Relaxed surfaces of Zr4CN (Imma)

Miller indices refer to the conventional cell with roughly a = 6.5 Å, b = 6.5 Å, c = 9.2 Å. A slab's termination, or an adsorbate's site, needn't be the most stable one. Unless it was free, the lattice is the bulk crystal's, which may come from another functional.

A (110) slab (6 C, 6 N and 24 Zr atoms), relaxed in PBEsol:
36
Lattice="6.5251 0 0 -0.0062 6.5251 0 0 0 26.6594" pbc="T T F"
N -0.003 3.271 7.523
C 3.252 3.269 7.495
Zr 1.611 1.743 7.699
Zr 4.898 1.734 7.68
Zr 1.611 4.794 7.653
Zr 4.898 4.791 7.677
Zr 0.05 0.01 9.875
Zr 3.188 0.011 9.896
N 1.629 1.641 9.893
Zr 0.041 3.256 9.857
Zr 3.233 3.258 9.851
C 1.626 4.888 9.883
Zr 1.638 1.548 12.103
Zr 1.632 4.971 12.127
N 3.259 0.004 12.166
C 6.519 0.005 12.166
Zr 4.876 1.574 12.218
Zr 4.872 4.975 12.236
Zr 3.327 6.518 14.423
Zr 6.451 6.519 14.442
C 4.887 1.635 14.493
Zr 3.326 3.279 14.533
N 4.883 4.9 14.493
Zr 6.428 3.281 14.556
Zr 1.612 1.685 16.802
Zr 4.892 1.692 16.784
C 3.244 3.272 16.777
N 6.521 3.272 16.767
Zr 4.89 4.829 16.763
Zr 1.612 4.878 16.808
Zr 0.092 0.016 18.98
Zr 3.15 0.019 18.983
Zr 0.098 3.254 18.961
Zr 3.149 3.257 19.007
N 1.628 1.641 19.136
C 1.623 4.897 19.164

A (001) slab (6 C, 6 N and 24 Zr atoms), relaxed in PBEsol with the first 12 atoms held:
36
Lattice="6.5259 0 0 0 6.5305 0 0 0 26.6241" pbc="T T F"
Zr 3.263 3.349 12.112
Zr 3.263 6.446 12.112
Zr 0 3.349 12.201
N 1.631 4.898 12.157
N 4.894 4.898 12.157
Zr 0 6.446 12.201
Zr 1.579 4.898 14.413
Zr 4.946 4.898 14.413
C 0 0 14.462
Zr 1.579 1.633 14.512
Zr 4.946 1.633 14.512
C 0 3.265 14.462
N 1.638 1.633 7.498
N 4.888 1.633 7.498
Zr 0 0.115 7.671
Zr 3.263 0.119 7.666
Zr 0 3.15 7.671
Zr 3.263 3.146 7.666
Zr 1.655 1.633 9.843
Zr 4.871 1.633 9.843
C 3.263 0.01 9.882
C 3.263 3.256 9.882
Zr 1.684 4.898 9.875
Zr 4.841 4.898 9.875
Zr 0 0.08 16.737
N 1.638 1.633 16.743
N 4.888 1.633 16.743
Zr 0 3.185 16.737
Zr 3.263 0.051 16.769
Zr 3.263 3.215 16.769
Zr 1.724 1.633 18.946
Zr 4.802 1.633 18.946
Zr 1.72 4.898 18.949
Zr 4.806 4.898 18.949
C 3.263 0 19.102
C 3.263 3.266 19.102

A (101) slab (4 C, 4 N and 16 Zr atoms, net moment 3.6 μB), relaxed in PBEsol with the first 12 atoms held:
24
Lattice="6.5251 0 0 3.2572 5.654 0 0 0 24.3092" pbc="T T F"
Zr 1.644 2.836 10.079
Zr 4.887 2.922 10.124
Zr 3.337 5.603 10.124
Zr 6.464 5.622 10.136
N 4.896 4.715 11.482
Zr 1.648 0.855 12.84
Zr 3.327 3.809 12.827
Zr 6.455 3.828 12.84
Zr 4.891 0.941 12.885
C 0.008 0.005 14.145
N 3.27 0.005 14.145
C 4.899 2.832 14.145
Zr 6.629 1.946 7.512
Zr 3.191 1.947 7.561
Zr 8.171 4.621 7.561
Zr 4.885 4.709 7.598
C 1.634 0.944 8.814
N 3.272 3.777 8.818
C 6.525 3.771 8.814
Zr 4.902 4.719 15.353
Zr 3.369 1.816 15.471
Zr 6.428 1.83 15.502
Zr 8.146 4.84 15.471
N 4.887 0.939 16.524

A (211) slab (8 C, 8 N and 32 Zr atoms, net moment 4.4 μB), relaxed in PBEsol with the first 17 atoms held:
48
Lattice="6.5251 0 0 3.2509 10.8237 0 0 0 26.8495" pbc="T T F"
Zr 1.637 2.506 11.637
Zr 4.88 2.558 11.719
Zr 3.315 7.902 11.726
Zr 6.442 7.913 11.746
C 4.887 6.402 12.392
Zr 3.331 4.892 13.039
Zr 6.458 4.903 13.059
Zr 4.893 10.247 13.066
Zr 8.136 10.299 13.147
N 4.89 3.452 13.784
C 3.253 8.863 13.784
N 6.515 8.863 13.784
Zr 4.895 7.428 14.42
Zr 3.321 2 14.509
Zr 6.449 2.011 14.529
Zr 8.138 7.48 14.502
C 4.893 0.501 15.175
Zr 1.617 0.387 7.704
Zr 4.917 0.43 7.826
N 3.26 9.795 8.218
C 6.517 9.785 8.193
Zr 3.164 2.981 8.992
Zr 6.629 2.995 8.952
Zr 4.878 8.492 9.013
Zr 8.162 8.483 8.954
C 1.634 1.493 9.634
Zr 1.627 5.35 10.304
Zr 3.315 10.809 10.325
Zr 6.486 10.812 10.319
Zr 4.878 5.396 10.38
N 3.263 3.961 10.979
C 6.515 3.955 10.978
N 4.891 9.356 11.034
Zr 4.894 4.383 15.839
Zr 1.617 4.458 15.826
Zr 6.61 9.78 15.833
Zr 3.164 9.792 15.86
C 3.245 2.97 16.574
N 6.525 2.966 16.573
N 8.151 8.399 16.616
Zr 4.889 1.57 17.148
Zr 3.156 6.912 17.15
Zr 6.606 6.916 17.157
Zr 1.614 1.65 17.349
C 8.146 5.516 17.938
Zr 3.14 4.019 18.527
Zr 6.621 4.014 18.481
N 1.608 2.781 19.08
